Relaxed structures: P3m1 CuScS2(11-20) on Pm-3m SrTiO3(100)

2 cells of CuScS2(11-20) on 5 of SrTiO3(100), with [1-10-1] along [012]; the film is strained by +3.1% and −4.4% in the plane and +0.7% along its normal. The learned potential PET-MAD placed the film on the substrate, for up to three pairs of terminations. DFT then relaxed up to 6 Å on each side of the interface, with the rest of the substrate held and the rest of the film rigid, and the same atoms of each slab alone.

The interface (24 Cu, 75 O, 48 S, 24 Sc, 25 Sr and 25 Ti atoms), relaxed in r2SCAN+rVV10:
221
Lattice="3.902 7.804 0 -7.804 3.902 0 0 0 53.76" pbc="T T F"
O -1.954 1.948 6.592
O -5.856 5.85 6.592
O -1.954 5.85 6.592
O 1.948 5.85 6.592
O -1.954 9.752 6.592
Sr -7.8 3.904 6.801
Sr -3.898 3.904 6.801
Sr 0.004 3.904 6.801
Sr -3.898 7.806 6.801
Sr 0.004 7.806 6.801
O -0.001 1.949 8.538
Ti -1.95 1.952 8.493
O -5.854 3.9 8.537
O -1.952 3.9 8.537
O 1.95 3.9 8.537
Ti -5.852 5.854 8.493
O -3.903 5.851 8.538
Ti -1.95 5.854 8.493
O -0.001 5.851 8.538
Ti 1.952 5.854 8.493
O -1.952 7.802 8.537
O 1.95 7.802 8.537
O -3.903 9.753 8.538
Ti -1.95 9.756 8.493
O -0.001 9.753 8.538
O -1.952 1.949 10.504
Sr -7.802 3.903 10.546
Sr -3.9 3.903 10.546
Sr 0.002 3.903 10.546
O -5.854 5.851 10.504
O -1.952 5.851 10.504
O 1.95 5.851 10.504
Sr -3.9 7.805 10.546
Sr 0.002 7.805 10.546
O -1.952 9.753 10.504
O -3.902 1.951 12.439
Ti -1.951 1.951 12.439
O 0 1.951 12.439
O -5.853 3.902 12.439
O -1.951 3.902 12.439
O 1.951 3.902 12.439
Ti -5.853 5.853 12.439
O -3.902 5.853 12.439
Ti -1.951 5.853 12.439
O 0 5.853 12.439
Ti 1.951 5.853 12.439
O -1.951 7.804 12.439
O 1.951 7.804 12.439
O -3.902 9.755 12.439
Ti -1.951 9.755 12.439
Sr 0 0 14.39
O -1.951 1.951 14.39
Sr -3.902 3.902 14.39
Sr 0 3.902 14.39
O -5.853 5.853 14.39
O -1.951 5.853 14.39
O 1.951 5.853 14.39
Sr -3.902 7.804 14.39
Sr 0 7.804 14.39
O -1.951 9.755 14.39
O -3.902 1.951 16.341
Ti -1.951 1.951 16.341
O 0 1.951 16.341
O -5.853 3.902 16.341
O -1.951 3.902 16.341
O 1.951 3.902 16.341
Ti -5.853 5.853 16.341
O -3.902 5.853 16.341
Ti -1.951 5.853 16.341
O 0 5.853 16.341
Ti 1.951 5.853 16.341
O -1.951 7.804 16.341
O 1.951 7.804 16.341
O -3.902 9.755 16.341
Ti -1.951 9.755 16.341
Sr 0 0 18.292
O -1.951 1.951 18.292
Sr -3.902 3.902 18.292
Sr 0 3.902 18.292
O -5.853 5.853 18.292
O -1.951 5.853 18.292
O 1.951 5.853 18.292
Sr -3.902 7.804 18.292
Sr 0 7.804 18.292
O -1.951 9.755 18.292
O -3.916 5.834 20.132
Ti -1.94 1.944 20.229
O -3.894 1.968 20.16
O 1.938 3.925 20.219
Ti -5.81 5.858 20.237
Ti -1.955 5.864 20.238
Ti 1.965 5.859 20.222
O -1.956 7.797 20.195
O 1.959 7.794 20.195
O -0.003 1.954 20.312
O -5.87 3.923 20.291
O -1.927 3.882 20.282
O -0.021 5.865 20.29
Ti -1.925 9.73 20.256
O -3.898 9.753 20.269
Sr -3.851 3.844 22.101
Sr -7.761 3.89 22.094
O -2.128 1.796 22.232
Sr 0.08 3.926 22.164
O -2.209 5.892 22.158
O 1.938 5.901 22.215
O -5.69 6.016 22.226
Sr -3.899 7.825 22.224
Sr -0.012 7.817 22.172
O -1.801 9.668 22.159
O 0.031 1.964 23.835
O -5.713 3.806 23.783
O -2.031 3.942 23.838
O -0.063 5.869 23.766
O -3.927 9.929 23.841
O -2.028 7.779 23.902
Ti -1.807 5.868 24.046
Ti -1.745 2.109 24.103
Ti -5.821 5.521 24.102
Ti 2.055 6.008 24.11
Ti -1.971 9.605 24.168
O -4.108 6.099 24.601
O 1.842 7.877 24.635
O -0.155 9.604 24.636
O 1.962 4.303 24.777
Sc -4.825 7.278 26.247
Sc 0.641 8.633 26.279
S -1.599 2.782 26.447
S -3.077 9.078 26.434
S -6.358 5.043 26.456
S -0.741 6.558 26.483
Cu -3.679 11.074 27.072
Cu -1.908 4.803 27.199
Cu -5.208 4.12 28.225
Sc -0.057 2.032 28.283
S 1.505 4.039 28.274
S -3.573 5.804 28.298
Cu 0.605 6.085 28.273
S 2.324 7.658 28.266
S -0.455 9.83 28.31
Sc -1.979 7.836 28.383
Cu -2.26 5.171 30.097
Cu -4.215 11.014 30.125
S -1.458 3.059 30.174
S -6.395 4.755 30.168
S -0.528 6.698 30.208
Sc -4.948 6.931 30.182
S -3.414 8.904 30.202
Sc 0.925 8.866 30.174
Sc -0.063 2.037 32.045
S 1.461 4.019 32.044
Cu -5.156 4.196 32.046
S -3.452 5.738 32.046
Cu 0.697 6.147 32.046
S 2.401 7.689 32.046
Sc -2.014 7.89 32.045
S -0.49 9.872 32.044
S -1.466 3.044 33.919
S -6.378 4.762 33.922
Cu -2.229 5.171 33.922
S -0.525 6.713 33.922
Sc -4.941 6.915 33.921
S -3.417 8.897 33.919
Sc 0.912 8.866 33.921
Cu -4.18 11.024 33.922
Sc -0.063 2.037 35.797
S 1.461 4.019 35.795
Cu -5.156 4.196 35.798
S -3.452 5.738 35.798
Cu 0.697 6.147 35.798
S 2.401 7.689 35.798
Sc -2.014 7.89 35.797
S -0.49 9.872 35.795
S -1.466 3.044 37.671
S -6.378 4.762 37.674
Cu -2.229 5.171 37.674
S -0.525 6.713 37.674
Sc -4.941 6.915 37.673
S -3.417 8.897 37.671
Sc 0.912 8.866 37.673
Cu -4.18 11.024 37.674
Sc -0.063 2.037 39.549
S 1.461 4.019 39.547
Cu -5.156 4.196 39.55
S -3.452 5.738 39.55
Cu 0.697 6.147 39.55
S 2.401 7.689 39.55
Sc -2.014 7.89 39.549
S -0.49 9.872 39.547
S -1.466 3.044 41.423
S -6.378 4.762 41.425
Cu -2.229 5.171 41.426
S -0.525 6.713 41.425
Sc -4.941 6.915 41.425
S -3.417 8.897 41.423
Sc 0.912 8.866 41.425
Cu -4.18 11.024 41.426
Sc -0.065 2.034 43.236
Sc -2.016 7.887 43.236
S 1.482 3.996 43.303
Cu -5.13 4.164 43.278
S -3.465 5.755 43.291
Cu 0.723 6.115 43.278
S 2.388 7.705 43.291
S -0.469 9.849 43.303
S -1.51 3.081 45.089
S -3.461 8.934 45.089
S -6.366 4.735 45.167
S -0.513 6.686 45.167
Cu -2.316 5.198 45.261
Sc -4.973 6.929 45.332
Cu 3.537 7.149 45.261
Sc 0.88 8.88 45.332
Cu -4.602 4.071 46.476
Cu 1.251 6.022 46.476
Sc -0.081 2.033 46.743
Sc -2.032 7.885 46.743
S -3.436 5.883 47.132
S 2.417 7.834 47.132
S 1.363 3.924 47.17
S -0.588 9.777 47.17

The strained slab of P3m1 CuScS2(11-20) alone (24 Cu, 48 S and 24 Sc atoms), relaxed in r2SCAN+rVV10:
96
Lattice="3.902 7.804 0 -7.804 3.902 0 0 0 34.56" pbc="T T F"
S -1.563 2.95 6.869
S -6.361 4.901 6.88
S -0.508 6.852 6.88
S -3.514 8.803 6.868
Sc -4.944 6.882 7.274
Sc 0.909 8.834 7.274
Cu -1.659 5.058 7.534
Cu -3.61 10.91 7.534
Sc -0.091 2.042 8.708
Cu -5.232 4.212 8.739
Cu 0.62 6.163 8.738
Sc -2.042 7.896 8.706
S 1.433 4.048 8.916
S -3.43 5.701 8.853
S 2.422 7.652 8.853
S -0.518 9.901 8.916
S -1.441 3.021 10.715
S -6.38 4.771 10.718
Cu -2.199 5.14 10.745
S -0.527 6.722 10.718
S -3.392 8.874 10.715
Cu -4.15 10.993 10.745
Sc -4.928 6.9 10.785
Sc 0.925 8.851 10.785
Sc -0.058 2.032 12.591
S 1.465 4.014 12.589
Cu -5.151 4.19 12.592
S -3.447 5.732 12.591
Cu 0.702 6.141 12.592
S 2.406 7.683 12.591
Sc -2.009 7.885 12.591
S -0.485 9.867 12.589
S -1.461 3.038 14.465
S -6.373 4.757 14.467
Cu -2.224 5.166 14.468
S -0.521 6.708 14.467
Sc -4.936 6.909 14.467
S -3.412 8.891 14.465
Sc 0.917 8.86 14.467
Cu -4.175 11.019 14.468
Sc -0.058 2.032 16.343
S 1.465 4.014 16.341
Cu -5.151 4.19 16.344
S -3.447 5.732 16.343
Cu 0.702 6.141 16.344
S 2.406 7.683 16.343
Sc -2.009 7.885 16.343
S -0.485 9.867 16.341
S -1.461 3.038 18.217
S -6.373 4.757 18.219
Cu -2.224 5.166 18.22
S -0.521 6.708 18.219
Sc -4.936 6.909 18.219
S -3.412 8.891 18.217
Sc 0.917 8.86 18.219
Cu -4.175 11.019 18.22
Sc -0.058 2.032 20.095
S 1.465 4.014 20.093
Cu -5.151 4.19 20.096
S -3.447 5.732 20.095
Cu 0.702 6.141 20.096
S 2.406 7.683 20.095
Sc -2.009 7.885 20.095
S -0.485 9.867 20.093
S -1.461 3.038 21.969
S -6.373 4.757 21.971
Cu -2.224 5.166 21.971
S -0.521 6.708 21.971
Sc -4.936 6.909 21.971
S -3.412 8.891 21.969
Sc 0.917 8.86 21.971
Cu -4.175 11.019 21.971
Sc -0.06 2.029 23.782
S 1.487 3.991 23.848
Cu -5.125 4.158 23.824
S -3.46 5.749 23.837
Cu 0.728 6.109 23.824
S 2.393 7.7 23.837
Sc -2.011 7.882 23.782
S -0.464 9.844 23.848
S -1.505 3.076 25.635
S -3.456 8.929 25.635
S -6.361 4.729 25.713
S -0.508 6.68 25.713
Cu -2.311 5.193 25.807
Cu 3.542 7.144 25.807
Sc -4.968 6.924 25.878
Sc 0.885 8.875 25.878
Cu -4.597 4.065 27.022
Cu 1.256 6.016 27.022
Sc -0.076 2.027 27.289
Sc -2.027 7.88 27.289
S 1.368 3.919 27.716
S -3.432 5.877 27.678
S 2.421 7.828 27.678
S -0.583 9.772 27.716

The interface (24 Cu, 75 O, 48 S, 24 Sc, 25 Sr and 25 Ti atoms), relaxed in r2SCAN+rVV10:
221
Lattice="3.902 7.804 0 -7.804 3.902 0 0 0 56" pbc="T T F"
O -3.856 1.98 7.592
O 0.046 1.979 7.592
O -5.815 3.937 7.586
O -1.913 3.937 7.586
O -3.856 5.881 7.592
O 0.046 5.881 7.592
O -5.815 7.839 7.586
O -1.913 7.839 7.586
O 1.989 7.839 7.586
O -3.856 9.783 7.592
Ti -2.012 1.904 7.68
Ti -5.914 5.806 7.68
Ti -2.012 5.806 7.68
Ti 1.89 5.806 7.68
Ti -2.012 9.708 7.68
Sr -3.937 3.886 9.42
Sr -0.035 3.886 9.42
Sr -3.937 7.787 9.42
Sr -0.035 7.787 9.42
Sr 3.867 7.787 9.42
O -1.932 1.957 9.521
O -5.834 5.859 9.521
O -1.932 5.859 9.521
O 1.97 5.859 9.521
O -1.932 9.761 9.521
Ti -1.994 1.948 11.488
O -3.88 1.952 11.471
O 0.022 1.952 11.471
O -5.825 3.902 11.472
O -1.923 3.902 11.472
Ti -5.896 5.85 11.488
Ti -1.994 5.85 11.488
Ti 1.908 5.85 11.488
O -3.88 5.854 11.471
O 0.022 5.854 11.471
O -5.825 7.804 11.472
O -1.923 7.804 11.472
O 1.979 7.804 11.472
O -3.88 9.756 11.471
Ti -1.994 9.752 11.488
Sr 0 0 13.41
O -1.951 1.951 13.41
Sr -3.902 3.902 13.41
Sr 0 3.902 13.41
O -5.853 5.853 13.41
O -1.951 5.853 13.41
O 1.951 5.853 13.41
Sr -3.902 7.804 13.41
Sr 0 7.804 13.41
O -1.951 9.755 13.41
O -3.902 1.951 15.361
Ti -1.951 1.951 15.361
O 0 1.951 15.361
O -5.853 3.902 15.361
O -1.951 3.902 15.361
O 1.951 3.902 15.361
Ti -5.853 5.853 15.361
O -3.902 5.853 15.361
Ti -1.951 5.853 15.361
O 0 5.853 15.361
Ti 1.951 5.853 15.361
O -1.951 7.804 15.361
O 1.951 7.804 15.361
O -3.902 9.755 15.361
Ti -1.951 9.755 15.361
Sr 0 0 17.312
O -1.951 1.951 17.312
Sr -3.902 3.902 17.312
Sr 0 3.902 17.312
O -5.853 5.853 17.312
O -1.951 5.853 17.312
O 1.951 5.853 17.312
Sr -3.902 7.804 17.312
Sr 0 7.804 17.312
O -1.951 9.755 17.312
O -3.902 1.951 19.263
Ti -1.951 1.951 19.263
O 0 1.951 19.263
O -5.853 3.902 19.263
O -1.951 3.902 19.263
O 1.951 3.902 19.263
Ti -5.853 5.853 19.263
O -3.902 5.853 19.263
Ti -1.951 5.853 19.263
O 0 5.853 19.263
Ti 1.951 5.853 19.263
O -1.951 7.804 19.263
O 1.951 7.804 19.263
O -3.902 9.755 19.263
Ti -1.951 9.755 19.263
O -1.894 2.047 21.189
Sr -3.897 3.8 21.196
Sr -0.002 3.905 21.215
O 1.89 5.761 21.183
Sr 0.055 7.84 21.214
Sr 3.85 7.768 21.212
Sr -3.897 7.904 21.183
O -1.947 9.753 21.152
O -2.08 5.777 21.275
O -5.728 5.935 21.275
O 1.954 7.812 23.012
O -3.88 1.962 23.114
O -5.844 3.928 23.093
Ti -5.807 5.829 23.099
Ti -1.994 5.877 23.105
O -1.975 7.778 23.094
O -3.932 9.745 23.078
O 0.088 1.98 23.225
O -0.083 5.831 23.201
Ti -1.946 9.757 23.194
Ti -1.92 1.977 23.274
Ti 1.94 5.83 23.26
O -1.969 3.96 23.382
O -5.838 7.747 23.397
O -3.906 5.851 23.593
Sr 3.835 7.699 24.929
Sr 0.092 7.898 24.919
O 1.887 5.994 25.045
O -1.997 9.745 24.968
O -1.873 1.831 25.063
Sr -0.032 3.977 25.147
Sr -3.8 7.943 25.213
Sr -4.003 3.684 25.304
O -1.709 6.559 25.808
O -6.001 5.004 25.891
S 1.65 3.607 27.6
S -0.328 9.089 27.599
S -1.867 4.206 27.665
Sc -6.498 5.026 27.733
Sc -1.276 6.676 27.7
S -3.657 10.411 27.662
Cu -2.442 2.192 28.473
Cu -4.398 8.475 28.486
Sc -1.908 9.752 29.45
Sc -0.012 3.916 29.493
Cu -2.912 4.963 29.546
S 0.61 6.339 29.473
Cu 2.803 6.893 29.491
S -0.682 1.411 29.55
S -5.054 4.351 29.607
S -2.848 7.29 29.568
Cu -1.996 2.079 31.353
S 1.663 3.413 31.407
S -1.769 4.386 31.447
Sc -0.915 6.84 31.427
S -0.266 9.255 31.401
S -3.722 10.257 31.417
Sc -6.78 4.899 31.456
Cu -4 7.983 31.456
S -0.805 1.476 33.285
Sc 0.055 3.917 33.285
S -5.127 4.375 33.283
Cu -2.968 5.04 33.285
S 0.726 6.326 33.283
Cu 2.885 6.991 33.285
S -2.756 7.329 33.285
Sc -1.897 9.77 33.285
Cu -1.992 2.114 35.161
S -1.78 4.402 35.161
Sc -6.774 4.893 35.161
Sc -0.921 6.844 35.161
S -6.103 7.301 35.159
Cu -3.943 7.967 35.161
S -0.25 9.252 35.159
S -3.731 10.255 35.161
S -0.805 1.476 37.037
Sc 0.055 3.917 37.037
S -5.127 4.375 37.035
Cu -2.968 5.04 37.038
S 0.726 6.326 37.035
Cu 2.885 6.991 37.038
S -2.756 7.329 37.037
Sc -1.897 9.77 37.037
Cu -1.992 2.114 38.913
S -1.78 4.402 38.913
Sc -6.774 4.893 38.913
Sc -0.921 6.844 38.913
S -6.103 7.301 38.911
Cu -3.943 7.967 38.913
S -0.25 9.252 38.911
S -3.731 10.255 38.913
S -0.805 1.476 40.789
Sc 0.055 3.917 40.789
S -5.127 4.375 40.787
Cu -2.968 5.04 40.789
S 0.726 6.326 40.787
Cu 2.885 6.991 40.789
S -2.756 7.329 40.789
Sc -1.897 9.77 40.789
Cu -1.992 2.114 42.665
S -1.78 4.402 42.665
Sc -6.774 4.893 42.665
Sc -0.921 6.844 42.665
S -6.103 7.301 42.663
Cu -3.943 7.967 42.665
S -0.25 9.252 42.663
S -3.731 10.255 42.665
S -0.784 1.476 44.53
Sc 0.053 3.914 44.476
S -5.159 4.378 44.542
Cu -3.008 5.041 44.518
S 0.694 6.328 44.542
Cu 2.845 6.992 44.518
S -2.735 7.328 44.53
Sc -1.898 9.767 44.476
S -6.047 7.289 46.328
S -0.194 9.24 46.328
S -1.81 4.396 46.407
S -3.761 10.248 46.407
Cu -1.918 2.061 46.501
Cu -3.869 7.913 46.501
Sc -6.743 4.876 46.572
Sc -0.89 6.827 46.572
Cu -3.4 5.408 47.716
Cu 2.454 7.359 47.716
Sc 0.061 3.9 47.983
Sc -1.89 9.753 47.983
S -0.698 1.575 48.372
S -5.145 4.239 48.41
S 0.708 6.19 48.41
S -2.649 7.428 48.372
